Relaxed structures from a DFT study of MeSO3H adsorbed on bare Cu(111)

They can include metastable forms and reference structures, such as a clean host or a free molecule. Learned potentials proposed many of the starting structures, and made any amorphous part.

A slab (CCu64H4O3S), relaxed in r2SCAN+rVV10 with the first 32 atoms held:
73
Lattice="10.07 0 0 -5.035 8.7209 0 0 0 27" pbc="T T F"
Cu 0 1.454 5
Cu 2.518 1.454 5
Cu 5.035 1.454 5
Cu 7.553 1.454 5
Cu -1.259 3.634 5
Cu 1.259 3.634 5
Cu 3.776 3.634 5
Cu 6.294 3.634 5
Cu -2.518 5.814 5
Cu 0 5.814 5
Cu 2.518 5.814 5
Cu 5.035 5.814 5
Cu -3.776 7.994 5
Cu -1.259 7.994 5
Cu 1.259 7.994 5
Cu 3.776 7.994 5
Cu 1.259 0.727 7.056
Cu 3.776 0.727 7.056
Cu 6.294 0.727 7.056
Cu 8.811 0.727 7.056
Cu 0 2.907 7.056
Cu 2.518 2.907 7.056
Cu 5.035 2.907 7.056
Cu 7.553 2.907 7.056
Cu -1.259 5.087 7.056
Cu 1.259 5.087 7.056
Cu 3.776 5.087 7.056
Cu 6.294 5.087 7.056
Cu -2.518 7.267 7.056
Cu 0 7.267 7.056
Cu 2.518 7.267 7.056
Cu 5.035 7.267 7.056
Cu 2.481 0.019 9.094
Cu 4.999 0.019 9.097
Cu 7.515 0.02 9.1
Cu 10.034 0.019 9.095
Cu 1.222 2.215 9.124
Cu 3.741 2.201 9.096
Cu 6.258 2.201 9.096
Cu 8.774 2.2 9.093
Cu -0.023 4.373 9.117
Cu 2.47 4.374 9.12
Cu 4.999 4.383 9.094
Cu 7.516 4.384 9.088
Cu -1.298 6.562 9.085
Cu 1.223 6.564 9.084
Cu 3.744 6.563 9.092
Cu 6.257 6.562 9.095
Cu -0.06 1.466 11.114
Cu 2.486 1.461 11.112
Cu 4.997 1.475 11.127
Cu 7.503 1.478 11.131
Cu -1.324 3.659 11.108
Cu 3.752 3.659 11.114
Cu 6.251 3.661 11.13
Cu -2.561 5.84 11.122
Cu 4.992 5.841 11.125
Cu -0.051 5.862 11.102
Cu 2.474 5.862 11.104
Cu -3.821 8.017 11.126
Cu -1.303 8.016 11.133
Cu 1.211 8.017 11.138
Cu 3.73 8.02 11.135
Cu 1.212 3.665 11.234
H 1.186 6.003 13.215
O 1.342 3.49 13.357
H -1.219 4.594 13.755
O 1.295 5.814 14.185
S 0.99 4.303 14.514
C -0.762 4.268 14.693
H -1.04 3.238 14.913
H -1.032 4.929 15.514
O 1.613 4.012 15.755

A slab (CCu64H4O3S), relaxed in r2SCAN+rVV10 with the first 32 atoms held:
73
Lattice="10.07 0 0 -5.035 8.7209 0 0 0 27" pbc="T T F"
Cu 0 1.454 5
Cu 2.518 1.454 5
Cu 5.035 1.454 5
Cu 7.553 1.454 5
Cu -1.259 3.634 5
Cu 1.259 3.634 5
Cu 3.776 3.634 5
Cu 6.294 3.634 5
Cu -2.518 5.814 5
Cu 0 5.814 5
Cu 2.518 5.814 5
Cu 5.035 5.814 5
Cu -3.776 7.994 5
Cu -1.259 7.994 5
Cu 1.259 7.994 5
Cu 3.776 7.994 5
Cu 1.259 0.727 7.056
Cu 3.776 0.727 7.056
Cu 6.294 0.727 7.056
Cu 8.811 0.727 7.056
Cu 0 2.907 7.056
Cu 2.518 2.907 7.056
Cu 5.035 2.907 7.056
Cu 7.553 2.907 7.056
Cu -1.259 5.087 7.056
Cu 1.259 5.087 7.056
Cu 3.776 5.087 7.056
Cu 6.294 5.087 7.056
Cu -2.518 7.267 7.056
Cu 0 7.267 7.056
Cu 2.518 7.267 7.056
Cu 5.035 7.267 7.056
Cu 2.495 0.014 9.116
Cu 4.987 0.015 9.124
Cu 7.518 0.022 9.094
Cu 10.032 0.024 9.085
Cu 1.22 2.201 9.088
Cu 3.741 2.203 9.093
Cu 6.259 2.202 9.095
Cu 8.775 2.202 9.095
Cu -0.037 4.381 9.094
Cu 2.481 4.381 9.096
Cu 4.998 4.383 9.1
Cu 7.517 4.378 9.093
Cu -1.295 6.576 9.12
Cu 1.223 6.561 9.096
Cu 3.741 6.562 9.098
Cu 6.255 6.56 9.084
Cu -0.045 1.479 11.121
Cu 2.463 1.498 11.106
Cu 4.994 1.5 11.114
Cu 7.51 1.482 11.126
Cu -1.304 3.658 11.126
Cu 1.214 3.658 11.129
Cu 3.73 3.665 11.131
Cu 6.248 3.661 11.135
Cu -2.581 5.829 11.105
Cu -0.034 5.823 11.114
Cu 2.479 5.837 11.127
Cu 4.991 5.844 11.139
Cu -3.843 8.015 11.101
Cu 1.237 8.018 11.113
Cu 3.735 8.022 11.133
Cu -1.31 8.02 11.234
H -3.363 6.902 13.223
O -1.091 7.987 13.357
H 1.736 0.978 13.723
O -3.151 6.917 14.195
S -1.977 7.92 14.512
C 2.242 0.752 14.665
H 3.009 1.497 14.873
H 1.532 0.682 15.487
O -1.424 7.531 15.761

A slab (CCu64H4O3S), relaxed in r2SCAN+rVV10 with the first 32 atoms held:
73
Lattice="10.07 0 0 -5.035 8.7209 0 0 0 27" pbc="T T F"
Cu 0 1.454 5
Cu 2.518 1.454 5
Cu 5.035 1.454 5
Cu 7.553 1.454 5
Cu -1.259 3.634 5
Cu 1.259 3.634 5
Cu 3.776 3.634 5
Cu 6.294 3.634 5
Cu -2.518 5.814 5
Cu 0 5.814 5
Cu 2.518 5.814 5
Cu 5.035 5.814 5
Cu -3.776 7.994 5
Cu -1.259 7.994 5
Cu 1.259 7.994 5
Cu 3.776 7.994 5
Cu 1.259 0.727 7.056
Cu 3.776 0.727 7.056
Cu 6.294 0.727 7.056
Cu 8.811 0.727 7.056
Cu 0 2.907 7.056
Cu 2.518 2.907 7.056
Cu 5.035 2.907 7.056
Cu 7.553 2.907 7.056
Cu -1.259 5.087 7.056
Cu 1.259 5.087 7.056
Cu 3.776 5.087 7.056
Cu 6.294 5.087 7.056
Cu -2.518 7.267 7.056
Cu 0 7.267 7.056
Cu 2.518 7.267 7.056
Cu 5.035 7.267 7.056
Cu 2.473 0.025 9.075
Cu 5.006 0.026 9.077
Cu 7.518 0.022 9.093
Cu 10.031 0.021 9.092
Cu 1.223 2.199 9.096
Cu 3.739 2.2 9.098
Cu 6.256 2.199 9.097
Cu 8.774 2.199 9.091
Cu -0.036 4.39 9.113
Cu 2.482 4.381 9.095
Cu 4.997 4.381 9.095
Cu 7.514 4.391 9.113
Cu -1.296 6.549 9.121
Cu 1.213 6.559 9.113
Cu 3.74 6.564 9.088
Cu 6.265 6.559 9.111
Cu -0.046 1.479 11.13
Cu 2.474 1.476 11.143
Cu 4.985 1.477 11.144
Cu 7.506 1.479 11.131
Cu -1.305 3.639 11.108
Cu 1.225 3.646 11.118
Cu 6.234 3.647 11.118
Cu 3.73 3.656 11.131
Cu 2.486 5.84 11.118
Cu 4.973 5.839 11.117
Cu -3.824 8.039 11.116
Cu 1.215 8.038 11.115
Cu 3.73 8.022 11.123
Cu -1.306 8.056 11.06
Cu -2.581 5.84 11.187
Cu -0.03 5.84 11.187
H -1.335 8.341 13.293
O -2.545 5.896 13.517
O -0.078 5.899 13.522
S -1.314 6.369 14.106
O -1.318 7.937 14.209
C -1.316 5.994 15.822
H -1.314 4.908 15.891
H -2.217 6.411 16.264
H -0.418 6.415 16.267

A slab (CCu64H4O3S), relaxed in r2SCAN+rVV10 with the first 32 atoms held:
73
Lattice="10.07 0 0 -5.035 8.7209 0 0 0 27" pbc="T T F"
Cu 0 1.454 5
Cu 2.518 1.454 5
Cu 5.035 1.454 5
Cu 7.553 1.454 5
Cu -1.259 3.634 5
Cu 1.259 3.634 5
Cu 3.776 3.634 5
Cu 6.294 3.634 5
Cu -2.518 5.814 5
Cu 0 5.814 5
Cu 2.518 5.814 5
Cu 5.035 5.814 5
Cu -3.776 7.994 5
Cu -1.259 7.994 5
Cu 1.259 7.994 5
Cu 3.776 7.994 5
Cu 1.259 0.727 7.056
Cu 3.776 0.727 7.056
Cu 6.294 0.727 7.056
Cu 8.811 0.727 7.056
Cu 0 2.907 7.056
Cu 2.518 2.907 7.056
Cu 5.035 2.907 7.056
Cu 7.553 2.907 7.056
Cu -1.259 5.087 7.056
Cu 1.259 5.087 7.056
Cu 3.776 5.087 7.056
Cu 6.294 5.087 7.056
Cu -2.518 7.267 7.056
Cu 0 7.267 7.056
Cu 2.518 7.267 7.056
Cu 5.035 7.267 7.056
Cu 2.48 0.019 9.094
Cu 4.995 0.019 9.088
Cu 7.516 0.021 9.097
Cu 10.036 0.02 9.095
Cu 1.222 2.199 9.092
Cu 3.738 2.209 9.112
Cu 6.257 2.201 9.096
Cu 8.775 2.202 9.098
Cu -0.037 4.382 9.092
Cu 2.489 4.386 9.132
Cu 4.991 4.371 9.098
Cu 7.516 4.384 9.093
Cu -1.297 6.563 9.094
Cu 1.228 6.556 9.113
Cu 3.726 6.56 9.099
Cu 6.267 6.567 9.074
Cu -0.048 1.477 11.132
Cu 2.461 1.466 11.116
Cu 4.996 1.467 11.117
Cu 7.508 1.481 11.13
Cu 1.19 3.647 11.107
Cu -1.309 3.66 11.132
Cu 6.263 3.66 11.118
Cu -2.571 5.843 11.138
Cu -0.066 5.838 11.116
Cu 5.015 5.855 11.061
Cu -3.824 8.013 11.141
Cu -1.308 8.02 11.127
Cu 1.205 8.034 11.118
Cu 3.738 8.032 11.12
Cu 3.743 3.646 11.186
Cu 2.465 5.857 11.185
H 5.218 6.041 13.294
O 3.775 3.715 13.516
O 2.491 5.821 13.523
S 3.537 5.012 14.106
O 4.875 5.828 14.21
C 3.22 4.811 15.822
H 2.292 4.247 15.891
H 4.046 4.258 16.261
H 3.111 5.796 16.27

A slab (CCu64H4O3S), relaxed in rev-vdW-DF2 with the first 32 atoms held:
73
Lattice="10.204 0 0 -5.102 8.8369 0 0 0 27.3591" pbc="T T F"
Cu 0 1.473 5.066
Cu 2.551 1.473 5.066
Cu 5.102 1.473 5.066
Cu 7.653 1.473 5.066
Cu -1.276 3.682 5.066
Cu 1.276 3.682 5.066
Cu 3.826 3.682 5.066
Cu 6.378 3.682 5.066
Cu -2.551 5.891 5.066
Cu 0 5.891 5.066
Cu 2.551 5.891 5.066
Cu 5.102 5.891 5.066
Cu -3.826 8.1 5.066
Cu -1.276 8.1 5.066
Cu 1.276 8.1 5.066
Cu 3.826 8.1 5.066
Cu 1.276 0.737 7.15
Cu 3.826 0.737 7.15
Cu 6.378 0.737 7.15
Cu 8.928 0.737 7.15
Cu 0 2.946 7.15
Cu 2.551 2.946 7.15
Cu 5.102 2.946 7.15
Cu 7.653 2.946 7.15
Cu -1.276 5.155 7.15
Cu 1.276 5.155 7.15
Cu 3.826 5.155 7.15
Cu 6.378 5.155 7.15
Cu -2.551 7.364 7.15
Cu 0 7.364 7.15
Cu 2.552 7.364 7.15
Cu 5.102 7.364 7.15
Cu 2.531 0.013 9.233
Cu 5.056 0.013 9.242
Cu 7.621 0.02 9.212
Cu 10.169 0.022 9.204
Cu 1.24 2.228 9.206
Cu 3.794 2.23 9.211
Cu 6.346 2.229 9.213
Cu 8.895 2.229 9.214
Cu -0.034 4.437 9.212
Cu 2.518 4.437 9.215
Cu 5.068 4.439 9.218
Cu 7.62 4.434 9.211
Cu 1.243 6.646 9.214
Cu 3.794 6.647 9.216
Cu 6.342 6.645 9.202
Cu -1.308 6.661 9.238
Cu -3.886 8.118 11.249
Cu -0.039 1.495 11.271
Cu 2.502 1.513 11.253
Cu 5.066 1.515 11.262
Cu 7.616 1.497 11.275
Cu -1.315 3.704 11.274
Cu 1.236 3.703 11.278
Cu 3.786 3.709 11.279
Cu 6.337 3.706 11.282
Cu -2.608 5.904 11.253
Cu -0.03 5.899 11.262
Cu 2.518 5.911 11.276
Cu 5.063 5.918 11.286
Cu 1.256 8.122 11.26
Cu 3.79 8.126 11.281
Cu -1.322 8.124 11.378
H -3.389 7.006 13.398
O -1.113 8.101 13.575
H 1.788 1.003 13.961
O -3.209 7.02 14.385
S -2.011 8.017 14.732
C 2.274 0.747 14.914
H 3.048 1.484 15.163
H 1.541 0.656 15.724
O -1.473 7.595 15.992

A slab (CCu64H4O3S), relaxed in vdW-DF2 with the first 32 atoms held:
73
Lattice="10.6168 0 0 -5.3084 9.1944 0 0 0 28.4661" pbc="T T F"
Cu 0 1.533 5.271
Cu 2.655 1.533 5.271
Cu 5.308 1.533 5.271
Cu 7.963 1.533 5.271
Cu -1.327 3.831 5.271
Cu 1.327 3.831 5.271
Cu 3.981 3.831 5.271
Cu 6.636 3.831 5.271
Cu -2.655 6.13 5.271
Cu 0 6.13 5.271
Cu 2.655 6.13 5.271
Cu 5.308 6.13 5.271
Cu -3.981 8.428 5.271
Cu -1.327 8.428 5.271
Cu 1.327 8.428 5.271
Cu 3.981 8.428 5.271
Cu 1.327 0.766 7.439
Cu 3.981 0.766 7.439
Cu 6.636 0.766 7.439
Cu 9.289 0.766 7.439
Cu 0 3.065 7.439
Cu 2.655 3.065 7.439
Cu 5.308 3.065 7.439
Cu 7.963 3.065 7.439
Cu -1.327 5.363 7.439
Cu 1.327 5.363 7.439
Cu 3.981 5.363 7.439
Cu 6.636 5.363 7.439
Cu -2.655 7.662 7.439
Cu 0 7.662 7.439
Cu 2.655 7.662 7.439
Cu 5.308 7.662 7.439
Cu 2.641 0.009 9.597
Cu 5.278 0.009 9.607
Cu 7.942 0.015 9.584
Cu 10.593 0.016 9.577
Cu 1.302 2.312 9.579
Cu 3.96 2.313 9.582
Cu 6.615 2.312 9.585
Cu 9.268 2.312 9.588
Cu -0.023 4.609 9.584
Cu 2.632 4.61 9.587
Cu 5.285 4.612 9.59
Cu 7.941 4.608 9.585
Cu -1.349 6.918 9.605
Cu 1.306 6.909 9.587
Cu 3.959 6.909 9.588
Cu 6.611 6.907 9.576
Cu -0.02 1.544 11.741
Cu 7.943 1.547 11.741
Cu 2.624 1.558 11.722
Cu 5.29 1.561 11.728
Cu -1.349 3.843 11.74
Cu 1.306 3.841 11.745
Cu 3.958 3.846 11.746
Cu 6.612 3.845 11.745
Cu -2.691 6.136 11.724
Cu -0.013 6.128 11.726
Cu 2.638 6.139 11.742
Cu 5.286 6.145 11.749
Cu -4.018 8.437 11.719
Cu 1.324 8.44 11.725
Cu 3.964 8.443 11.746
Cu -1.352 8.443 11.799
H -3.497 7.562 14.148
O -1.095 8.358 14.305
H 2.295 1.236 14.718
O -3.362 7.593 15.126
S -1.981 8.412 15.476
C 2.725 0.914 15.666
H 3.589 1.523 15.926
H 1.986 0.92 16.463
O -1.532 7.913 16.755
